Relaxed point defects in HgCdSe2 (P-4m2)

Each is one defect in a periodic cell, named by the atoms that it adds and removes. Nearby atoms may have rearranged, and its site needn't be the most stable one. Unless it was free, the lattice is the bulk crystal's, which may come from another functional.

One Se vacancy (Cd12Hg12Se23, charge +2), relaxed in r2SCAN+rVV10:
47
Lattice="-4.3355 -8.671 -6.1054 4.3355 -8.671 6.1054 -8.671 4.3355 6.1054" pbc="T T T"
Cd -7.014 -6.5 -2.712
Se -2.249 -13.007 -1.58
Se -6.458 -8.711 -1.533
Se -2.186 -8.743 -1.524
Se -6.484 -4.294 -1.507
Se -2.176 -4.265 -1.516
Hg -4.389 -12.907 0.023
Hg -0.003 -8.682 0.049
Hg -4.325 -4.417 0.041
Hg -4.326 -8.605 0.054
Hg -8.638 -4.389 0.102
Se -8.618 -6.58 1.536
Se 0.015 -6.508 1.546
Se -4.338 -2.221 1.546
Se -8.637 -2.14 1.499
Se -0.047 -10.862 1.595
Se -4.378 -10.795 1.559
Se -4.292 -6.505 1.608
Se -0.006 -2.152 1.562
Cd -6.56 -10.849 3.028
Cd -10.797 -6.511 2.975
Cd -2.198 -2.179 3.035
Cd -2.251 -10.831 3.06
Cd -6.471 -6.511 3.068
Cd -2.109 -6.505 3.089
Cd -6.483 -2.164 3.052
Cd -10.321 -2.168 3.441
Se -6.412 -13.005 4.547
Se 2.091 -8.662 4.526
Se -2.161 -4.325 4.547
Se -6.519 0.023 4.535
Se -6.447 -8.703 4.569
Se -2.174 -8.679 4.563
Se -6.555 -4.338 4.551
Hg -8.69 -8.172 5.711
Hg -8.673 3.827 5.675
Hg -4.36 -4.325 6.01
Hg -0.05 -8.778 6.124
Hg -4.291 -8.566 6.145
Hg -4.357 -0.067 6.055
Hg -8.645 -0.011 6.139
Se 0.001 -6.508 7.538
Se -4.326 -6.431 7.65
Se -4.339 -2.195 7.613
Cd -6.497 -6.495 9.097
Cd -2.132 -6.501 9.096
Cd -6.464 -2.162 9.116

One Se vacancy (Cd12Hg12Se23, charge -2), relaxed in r2SCAN+rVV10:
47
Lattice="-4.3355 -8.671 -6.1054 4.3355 -8.671 6.1054 -8.671 4.3355 6.1054" pbc="T T T"
Hg -5.129 -7.827 -5.117
Cd -6.658 -6.608 -3.179
Cd -2.182 -10.983 -3.011
Se -2.182 -8.616 -1.665
Se -6.455 -4.418 -1.695
Se -6.567 -8.72 -1.551
Se -2.123 -4.281 -1.568
Se -1.855 -13.025 -1.388
Hg -8.768 -4.404 -0.299
Hg -4.338 -8.688 -0.075
Hg -0.037 -8.706 0.004
Hg -4.314 -4.344 -0.041
Hg 0.018 -4.162 0.05
Se -0.02 -10.988 1.337
Se -8.505 -2.246 1.404
Se -4.36 -10.872 1.474
Se -8.685 -6.452 1.506
Se -4.348 -6.517 1.514
Se 0.034 -6.462 1.491
Se -4.269 -2.126 1.46
Se 0.088 -1.975 1.5
Cd -2.116 -10.856 2.902
Cd 2.027 -10.749 2.976
Cd -6.531 -6.556 3.041
Cd -2.141 -6.523 2.997
Cd -2.072 -2.215 2.975
Cd -10.651 -2.097 2.957
Cd -6.413 -2.136 3.01
Cd -6.482 -10.896 3.084
Cd 2.148 -6.431 3.123
Se -2.164 -8.718 4.484
Se -2.171 -4.36 4.534
Se -6.514 -4.327 4.51
Se -6.502 0.04 4.524
Se -6.651 -8.697 4.551
Se 2.32 -8.654 4.55
Se -6.799 -12.936 4.733
Hg -4.424 -8.729 5.944
Hg 0.092 -8.598 5.939
Hg 0.163 -4.347 5.891
Hg -4.366 -4.403 6.106
Hg -4.379 -0.016 6.173
Hg -7.856 -9.518 7.138
Se -4.399 -6.588 7.621
Se -0.201 -6.461 7.582
Se -4.351 -2.218 7.65
Cd -2.291 -6.34 9.234

One Se vacancy (Cd12Hg12Se23, charge -1, atomic moments summing to 0.6 μB), relaxed in r2SCAN+rVV10:
47
Lattice="-4.3355 -8.671 -6.1054 4.3355 -8.671 6.1054 -8.671 4.3355 6.1054" pbc="T T T"
Hg -4.806 -7.891 -5.266
Cd -6.56 -6.654 -3.237
Cd -2.194 -10.929 -3.037
Se -2.191 -8.595 -1.66
Se -6.474 -4.467 -1.705
Se -6.505 -8.72 -1.593
Se -2.193 -4.27 -1.568
Se -1.858 -12.975 -1.402
Hg -8.773 -4.423 -0.289
Hg -4.171 -12.995 -0.216
Hg -8.678 -8.674 0.019
Hg -4.316 -8.693 -0.032
Hg -0.026 -8.711 -0.024
Hg -4.391 -4.367 -0.008
Hg 0.542 -13.795 0.904
Se 0.031 -10.985 1.413
Se -8.604 -2.233 1.397
Se -4.361 -10.879 1.499
Se -8.686 -6.465 1.504
Se 0.038 -6.472 1.498
Se -4.331 -2.149 1.48
Se 0.032 -1.983 1.484
Se -4.38 -6.534 1.553
Cd -2.123 -10.897 2.928
Cd 2.116 -10.712 3.021
Cd -2.147 -6.523 2.995
Cd -6.499 -2.151 3.009
Cd -2.126 -2.242 2.979
Cd -10.712 -2.051 2.954
Cd -6.482 -10.897 3.106
Cd -6.568 -6.572 3.087
Cd 2.168 -6.398 3.124
Se -2.167 -8.729 4.475
Se -2.164 -4.372 4.544
Se -6.503 -4.335 4.528
Se -6.498 0.036 4.518
Se -6.663 -8.724 4.627
Se 2.318 -8.6 4.615
Se -6.804 -12.954 4.732
Hg -4.392 -8.679 5.958
Hg 0.052 -8.642 5.956
Hg -4.346 -4.363 6.124
Hg -8.663 0.126 6.103
Se -4.345 -6.556 7.634
Se -0.104 -6.468 7.568
Se -4.331 -2.178 7.649
Cd -2.212 -6.354 9.221

One Cd vacancy (Cd11Hg12Se24, charge -2), relaxed in r2SCAN+rVV10:
47
Lattice="-4.3355 -8.671 -6.1054 4.3355 -8.671 6.1054 -8.671 4.3355 6.1054" pbc="T T T"
Se -4.079 -6.5 -4.31
Cd -6.412 -6.5 -3.115
Cd -2.161 -10.755 -2.971
Se -2.169 -8.422 -1.778
Se -2.169 -4.579 -1.775
Se -2.129 -13.004 -1.532
Se -6.489 -8.656 -1.531
Se -6.519 -4.35 -1.521
Hg -4.154 -8.67 -0.116
Hg -0.195 -8.726 -0.107
Hg -4.172 -4.302 -0.141
Hg -0.197 -4.275 -0.1
Hg -4.323 -12.996 -0.003
Hg -8.692 -8.63 -0.023
Hg -0.006 -17.158 0.13
Hg -0.007 -13.184 0.136
Hg -8.641 -4.142 0.107
Se -4.338 -10.805 1.539
Se 0.023 -10.832 1.535
Se -8.684 -6.474 1.543
Se -4.35 -6.49 1.499
Se -0.011 -6.503 1.488
Se -4.354 -2.194 1.541
Se 0.022 -2.166 1.534
Se -8.94 -2.169 1.78
Cd -6.499 -6.504 3.047
Cd -2.177 -6.502 3.005
Cd 2.134 -6.5 3.022
Cd -6.606 -2.173 2.97
Cd -2.154 -2.14 3.04
Cd -2.145 -10.863 3.051
Cd 2.179 -10.922 3.127
Cd -6.503 -10.828 3.092
Se -6.5 -13.004 4.602
Se -6.509 -8.653 4.601
Se -2.198 -8.665 4.564
Se 2.207 -8.67 4.568
Se -6.539 -4.322 4.562
Se -2.176 -4.333 4.556
Se -6.54 -0.022 4.564
Hg 0.006 -8.688 6.084
Hg -4.377 -4.36 6.106
Hg -4.327 -8.87 6.211
Se -4.336 -6.531 7.645
Se -4.329 -2.158 7.647
Se 0.012 -6.506 7.661
Cd -2.178 -6.498 9.184

One interstitial Se atom (Cd12Hg12Se25, charge -2), loosely relaxed in r2SCAN+rVV10:
49
Lattice="-4.3355 -8.671 -6.1054 4.3355 -8.671 6.1054 -8.671 4.3355 6.1054" pbc="T T T"
Hg -4.357 -8.718 -5.881
Cd -2.381 -6.714 -3.246
Cd -2.446 -10.607 -3.118
Se -4.301 -8.634 -3.102
Cd -6.302 -6.654 -3.093
Se -2.296 -4.525 -1.749
Se -2.29 -12.8 -1.649
Se -6.482 -4.401 -1.611
Se -1.701 -8.628 -1.271
Se -6.849 -8.671 -1.238
Hg -4.201 -8.668 -0.215
Hg -0.181 -4.776 -0.222
Hg -8.644 -4.413 -0.102
Hg -4.308 -4.281 -0.038
Hg -4.283 -13.04 0.098
Se -0.085 -14.737 1.095
Se -0.125 -2.634 1.206
Se -4.341 -10.786 1.527
Se -4.311 -6.499 1.453
Se -8.722 -2.249 1.524
Se -4.278 -2.175 1.567
Se 0.103 -10.85 1.721
Se 0.073 -6.544 1.748
Se -8.811 -6.403 1.661
Cd -6.485 -6.415 2.929
Cd -2.179 -10.847 3.041
Cd -6.505 -2.227 2.984
Cd -6.485 -10.841 3.078
Cd -2.214 -6.475 3.055
Cd -2.026 -2.019 3.07
Cd 2.196 -6.479 3.292
Se -6.419 -8.57 4.442
Se -2.076 -4.281 4.548
Se -6.593 -0.088 4.497
Se -6.567 -13.01 4.595
Se -2.215 -8.667 4.574
Se -6.354 -4.339 4.565
Se 2.177 -8.71 4.671
Hg -8.699 -8.251 5.8
Hg -0.057 -8.678 6.119
Hg -4.192 -4.267 6.113
Hg -4.386 -8.716 6.162
Hg -4.636 0.033 6.319
Hg -8.323 -4.359 6.373
Se -4.287 -6.489 7.648
Se 0.055 -6.54 7.723
Se -4.396 -2.209 7.792
Cd -2.142 -6.518 9.208
Cd -6.372 -6.529 9.267

One interstitial Hg atom (Cd12Hg13Se24, charge +2), relaxed in r2SCAN+rVV10:
49
Lattice="-4.3355 -8.671 -6.1054 4.3355 -8.671 6.1054 -8.671 4.3355 6.1054" pbc="T T T"
Hg -4.312 -8.621 -4.573
Cd -2.132 -10.926 -2.922
Cd -2.125 -6.36 -2.897
Cd -6.559 -6.405 -2.835
Se -2.134 -8.651 -1.586
Se -2.211 -13.129 -1.523
Se -6.45 -8.67 -1.506
Se -2.26 -4.183 -1.46
Se -6.608 -4.246 -1.375
Hg -0.015 -8.709 0.036
Hg -4.253 -8.641 -0.012
Hg -4.345 -12.963 0.059
Hg -8.572 -8.723 0.077
Hg -4.42 -4.402 0.09
Hg -8.519 -4.314 0.486
Se -0.085 -10.934 1.465
Se -4.233 -10.799 1.53
Se -0.056 -6.457 1.451
Se -4.294 -6.539 1.598
Se 0.017 -2.407 1.649
Se -0.019 -14.837 1.732
Se -8.642 -6.602 1.679
Se -4.296 -2.253 1.666
Se -8.652 -2.027 1.684
Cd -6.381 -10.837 2.998
Cd -2.139 -10.841 3.115
Cd -6.427 -6.516 3.122
Cd -2.123 -6.475 3.077
Cd -6.462 -2.183 3.162
Cd -2.165 -2.237 3.203
Se 1.859 -8.683 4.406
Se -6.219 -13.007 4.577
Se -6.346 -8.722 4.567
Se -2.038 -8.653 4.573
Se -6.509 -4.362 4.626
Se -6.364 0.037 4.587
Se -2.164 -4.393 4.666
Hg -8.606 -8.562 5.787
Hg -8.636 -0.16 5.793
Hg -4.178 -8.631 6.102
Hg -4.358 -4.379 6.145
Hg -0.131 -8.742 6.406
Se -4.284 -6.52 7.725
Se 0.12 -6.478 7.669
Se -4.281 -2.213 7.709
Cd -6.583 -6.558 8.994
Cd -6.564 -2.135 9.003
Cd -2.045 -6.518 9.123
Hg -4.358 -4.375 10.751

Cd in place of one Se atom (Cd13Hg12Se23, charge +4), relaxed in r2SCAN+rVV10:
48
Lattice="-4.3355 -8.671 -6.1054 4.3355 -8.671 6.1054 -8.671 4.3355 6.1054" pbc="T T T"
Cd -7.053 -6.452 -2.608
Se -2.228 -12.985 -1.62
Se -6.374 -8.67 -1.534
Se -2.15 -8.736 -1.447
Se -6.469 -4.272 -1.419
Se -2.107 -4.25 -1.437
Hg -4.288 -4.469 0.031
Hg -4.618 -12.638 0.094
Hg -4.305 -8.54 0.087
Hg -8.572 -4.408 0.239
Se 0.062 -6.519 1.533
Se -8.654 -2.126 1.539
Se -0.026 -10.828 1.62
Se -8.569 -6.635 1.581
Se -4.274 -2.317 1.638
Se 0.02 -2.193 1.555
Se -4.288 -10.693 1.667
Se -4.26 -6.488 1.66
Cd -10.771 -6.28 2.876
Cd -2.046 -6.514 3.048
Cd -6.491 -2.191 3.036
Cd -6.483 -10.864 3.111
Cd -2.159 -10.847 3.145
Cd -6.431 -6.552 3.112
Cd -2.116 -2.124 3.069
Cd -10.319 -2.16 3.499
Se 2.127 -8.682 4.505
Se -6.531 -4.354 4.534
Se -2.138 -4.338 4.492
Se -6.419 -0.032 4.549
Se -6.33 -13.002 4.626
Se -6.434 -8.718 4.622
Se -2.201 -8.636 4.564
Hg -8.66 -8.124 5.736
Hg -8.604 3.815 5.699
Cd 1.721 -6.49 5.848
Hg -4.346 -4.282 5.935
Hg -4.251 -0.063 6.046
Hg -8.594 -4.346 6.146
Hg -8.518 -0.041 6.129
Hg -0.259 -9.038 6.173
Hg -4.3 -8.573 6.197
Se -4.284 -6.377 7.615
Se -4.153 -2.207 7.565
Se -0.093 -6.497 7.65
Cd -6.337 -2.169 8.876
Cd -6.444 -6.712 8.98
Cd -2.317 -6.505 9.292

Cd in place of one Se atom (Cd13Hg12Se23, charge -2), relaxed in r2SCAN+rVV10:
48
Lattice="-4.3355 -8.671 -6.1054 4.3355 -8.671 6.1054 -8.671 4.3355 6.1054" pbc="T T T"
Hg -3.666 -8.242 -4.715
Cd -6.552 -6.59 -3.231
Cd -2.203 -10.909 -3.059
Se -6.509 -4.436 -1.65
Se -6.512 -8.679 -1.604
Se -2.154 -8.652 -1.588
Se -2.203 -4.376 -1.639
Se -2.037 -13.052 -1.478
Hg -8.794 -4.356 -0.263
Hg -0.067 -4.384 -0.093
Hg -4.308 -8.728 -0.04
Hg -0.031 -8.738 -0.034
Hg -4.339 -4.324 -0.05
Cd -1.239 -14.987 0.347
Se -8.475 -2.205 1.39
Se -4.271 -2.116 1.436
Se -4.398 -10.91 1.481
Se -4.362 -6.51 1.477
Se -0.036 -6.527 1.499
Se -8.723 -6.45 1.474
Se -0.008 -2.316 1.519
Se -0.075 -10.742 1.619
Cd -10.709 -2.176 2.82
Cd -6.539 -10.863 3.039
Cd -2.252 -10.849 3.04
Cd -6.54 -6.501 2.973
Cd -2.194 -6.51 2.999
Cd 2.088 -6.501 3.015
Cd -2.138 -2.221 3.012
Cd -6.395 -2.128 2.994
Cd 2.051 -10.681 3.157
Se -2.214 -8.66 4.539
Se -6.658 -8.642 4.454
Se -6.529 -4.313 4.488
Se -6.523 0.036 4.502
Se -2.274 -4.368 4.557
Se -6.787 -12.93 4.657
Se 2.379 -8.544 4.707
Hg -4.493 -8.722 5.935
Hg 0.058 -8.574 5.941
Hg 0.009 -4.413 5.942
Hg -4.361 0.027 6.071
Hg -4.442 -4.409 6.154
Hg -7.702 -9.022 7.22
Se -4.507 -6.586 7.648
Se -4.387 -2.166 7.599
Se -0.249 -6.496 7.652
Cd -2.377 -6.366 9.202

Cd in place of one Se atom (Cd13Hg12Se23, charge -1, atomic moments summing to 0.7 μB), loosely relaxed in r2SCAN+rVV10:
48
Lattice="-4.3355 -8.671 -6.1054 4.3355 -8.671 6.1054 -8.671 4.3355 6.1054" pbc="T T T"
Hg -3.907 -8.157 -4.866
Cd -6.606 -6.606 -3.181
Se -6.482 -4.428 -1.662
Se -6.518 -8.695 -1.595
Se -2.201 -8.626 -1.621
Se -2.187 -4.341 -1.614
Se -2.098 -13.073 -1.496
Hg -8.743 -4.35 -0.237
Hg -4.34 -8.711 -0.023
Hg -4.334 -4.341 -0.035
Cd -1.451 -14.979 0.283
Se -8.495 -2.225 1.437
Se -4.269 -2.124 1.44
Se -4.403 -10.884 1.511
Se -0.056 -10.836 1.472
Se -8.667 -6.462 1.491
Se -4.379 -6.517 1.501
Se -0.062 -6.494 1.465
Se 0.076 -2.214 1.548
Cd -10.748 -2.169 2.856
Cd -2.193 -10.871 2.981
Cd -6.53 -6.529 3.044
Cd -2.205 -6.512 3.001
Cd 2.078 -6.52 2.962
Cd -2.117 -2.198 2.979
Cd -6.389 -2.139 3.003
Cd -6.532 -10.866 3.109
Cd 2.043 -10.712 3.083
Cd -10.784 -6.553 3.069
Se -2.185 -8.69 4.496
Se -6.504 -4.315 4.509
Se -2.272 -4.347 4.515
Se -6.486 0.032 4.519
Se -6.631 -8.664 4.556
Se 2.339 -8.573 4.641
Se -6.766 -12.94 4.732
Hg 0.047 -8.608 5.944
Hg -4.399 -8.737 5.968
Hg -8.695 -4.361 6.032
Hg -0.054 -4.348 5.969
Hg -8.698 0.01 6.001
Hg -4.347 0.004 6.116
Hg -4.4 -4.4 6.155
Hg -7.695 -9.113 7.21
Se -4.455 -6.582 7.648
Se -0.245 -6.49 7.635
Se -4.352 -2.179 7.631
Cd -2.363 -6.37 9.248

One interstitial Cd atom (Cd25Hg24Se48, charge +2), relaxed in r2SCAN+rVV10:
97
Lattice="8.671 0 -12.2108 4.3355 13.0065 -6.1054 8.671 4.3355 12.2108" pbc="T T T"
Cd 13.006 13.006 -15.264
Se 10.812 8.611 -13.716
Se 10.802 13.001 -13.721
Se 15.206 13.005 -13.715
Hg 13.002 8.627 -12.238
Hg 12.984 13.008 -11.966
Se 8.684 2.21 -10.695
Se 17.342 15.236 -10.652
Se 8.681 6.506 -10.606
Se 13.028 6.515 -10.633
Se 8.698 10.807 -10.633
Se 13.022 10.766 -10.64
Cd 10.93 2.253 -9.147
Cd 10.874 6.505 -9.126
Cd 10.868 10.843 -9.121
Cd 15.177 10.841 -9.111
Cd 15.19 15.15 -9.126
Se 6.58 12.992 -7.675
Se 6.475 4.392 -7.617
Se 10.86 4.364 -7.608
Se 6.555 8.685 -7.631
Se 10.853 8.671 -7.639
Se 15.173 8.671 -7.624
Se 10.872 13.006 -7.635
Se 15.179 13 -7.622
Hg 8.659 4.403 -6.128
Hg 13.053 4.416 -6.099
Hg 8.726 8.657 -6.065
Hg 13.007 8.674 -6.084
Hg 8.718 13.007 -6.092
Hg 13.02 13.028 -6.059
Hg 17.301 12.947 -6.022
Se 4.345 10.795 -4.592
Se 8.708 10.842 -4.568
Se 13.005 10.843 -4.552
Se 17.341 15.17 -4.574
Se 4.374 2.21 -4.528
Se 8.691 2.248 -4.54
Se 4.355 6.521 -4.505
Se 8.711 6.511 -4.526
Se 13.049 6.529 -4.524
Se 17.335 10.799 -4.506
Se 13.024 15.184 -4.533
Cd 15.2 15.138 -3.05
Cd 2.188 2.171 -3.046
Cd 6.54 2.162 -3.011
Cd 2.169 6.464 -3.035
Cd 6.551 6.501 -3.026
Cd 10.887 6.488 -3.034
Cd 15.231 6.497 -3.046
Cd 6.59 10.751 -3.046
Cd 10.851 10.809 -3.038
Cd 15.139 10.799 -3.031
Cd 19.445 15.062 -3.031
Se 10.87 13.009 -1.577
Se 2.233 4.307 -1.516
Se 6.524 4.337 -1.534
Se 10.822 4.324 -1.541
Se 15.114 4.334 -1.546
Se 6.526 8.642 -1.508
Se 15.118 8.644 -1.515
Se 10.875 8.659 -1.535
Se 15.176 12.98 -1.542
Hg 17.34 8.959 -0.211
Hg 8.673 4.337 0.034
Hg 12.942 4.341 0.015
Hg 4.404 4.369 0.049
Hg 8.728 8.601 -0.005
Hg 13.018 13.028 -0.008
Hg 17.295 12.983 0.03
Hg 12.973 8.747 0.097
Hg 8.979 13.017 0.221
Se 4.373 2.171 1.532
Se 13.002 6.515 1.536
Se 8.644 10.789 1.546
Se 13.016 15.181 1.549
Se 8.687 6.493 1.58
Se 12.971 10.903 1.592
Cd 15.173 15.147 3.045
Cd 10.85 15.189 3.042
Cd 6.515 2.198 3.059
Cd 6.522 6.52 3.08
Cd 10.863 6.54 3.061
Cd 15.11 6.606 3.075
Cd 10.776 10.848 3.083
Cd 15.153 10.869 3.053
Se 10.812 4.332 4.52
Se 6.524 4.346 4.569
Se 10.826 8.687 4.585
Se 10.766 13.031 4.565
Hg 12.982 12.747 5.891
Hg 8.672 4.343 6.119
Hg 8.651 8.672 6.122
Hg 12.963 8.715 6.138
Hg 12.688 4.343 6.32
Se 8.708 6.5 7.662
Hg 8.685 4.34 11.982

One Hg vacancy (Cd24Hg23Se48, charge -2), relaxed in r2SCAN+rVV10:
95
Lattice="8.671 0 -12.2108 4.3355 13.0065 -6.1054 8.671 4.3355 12.2108" pbc="T T T"
Cd 10.966 10.834 -15.358
Se 10.831 8.689 -13.78
Se 10.834 13.008 -13.789
Se 15.178 13.011 -13.791
Hg 13.005 13.012 -12.267
Hg 8.668 8.663 -12.204
Hg 12.988 8.667 -12.224
Hg 8.656 4.125 -12.053
Se 8.672 1.854 -10.831
Se 8.664 6.467 -10.693
Se 13.001 6.492 -10.677
Se 8.649 10.842 -10.655
Se 13.005 10.849 -10.674
Se 17.377 15.181 -10.634
Cd 6.632 2.177 -9.251
Cd 10.714 2.18 -9.256
Cd 10.82 6.502 -9.167
Cd 10.83 10.844 -9.162
Cd 15.171 10.842 -9.156
Cd 6.508 6.535 -9.146
Cd 6.513 10.966 -9.064
Se 6.499 4.322 -7.673
Se 10.835 4.317 -7.667
Se 6.462 8.694 -7.645
Se 10.832 8.668 -7.643
Se 15.18 8.668 -7.647
Se 10.795 13.004 -7.633
Se 15.178 13.009 -7.638
Se 6.186 13.005 -7.485
Hg 8.459 13.007 -6.273
Hg 4.367 0.004 -6.12
Hg 4.34 4.347 -6.093
Hg 8.658 4.344 -6.116
Hg 12.998 4.328 -6.103
Hg 8.622 8.717 -6.108
Hg 13.004 8.653 -6.091
Hg 12.981 13.003 -6.116
Hg 17.383 13.044 -6.09
Hg 4.333 8.879 -5.946
Se 4.337 11.152 -4.723
Se 8.673 2.164 -4.565
Se 4.329 6.542 -4.582
Se 8.67 6.516 -4.565
Se 13.002 10.837 -4.554
Se 17.34 10.848 -4.564
Se 8.646 10.881 -4.57
Se 13.007 15.177 -4.56
Se 17.368 15.218 -4.566
Se 4.31 2.168 -4.544
Se 13.036 6.49 -4.533
Cd 6.495 2.158 -3.057
Cd 10.846 2.176 -3.052
Cd 6.486 6.502 -3.058
Cd 10.84 6.497 -3.051
Cd 6.378 10.834 -3.147
Cd 10.8 10.844 -3.069
Cd 15.207 15.177 -3.073
Cd 2.172 2.04 -2.955
Cd 2.171 6.475 -3.038
Cd 15.177 10.809 -3.032
Cd 15.182 6.372 -2.944
Se 6.494 8.691 -1.565
Se 15.166 13.007 -1.553
Se 2.121 4.314 -1.541
Se 6.498 4.333 -1.539
Se 10.885 4.337 -1.524
Se 15.203 8.647 -1.538
Se 10.848 8.675 -1.544
Se 10.839 13.01 -1.544
Se 15.498 4.338 -1.357
Hg 13.217 4.344 -0.154
Hg 4.284 4.289 -0.01
Hg 8.692 4.338 -0.016
Hg 8.662 8.69 -0.011
Hg 13.039 8.652 0.011
Hg 8.635 13.036 -0.018
Hg 13.001 13.049 0.023
Se 4.311 2.129 1.533
Se 8.679 6.512 1.543
Se 13.036 6.476 1.537
Se 13.006 10.842 1.54
Se 8.676 10.856 1.547
Se 13.01 15.181 1.582
Cd 6.471 2.165 3.026
Cd 6.5 6.499 3.046
Cd 10.88 6.504 3.037
Cd 10.846 10.876 3.076
Cd 10.849 15.309 3.163
Se 6.509 4.33 4.559
Se 10.835 4.337 4.561
Se 10.836 8.675 4.555
Se 10.872 13.034 4.574
Hg 8.678 4.334 6.139
Hg 8.683 8.639 6.142
Se 8.672 6.499 7.684
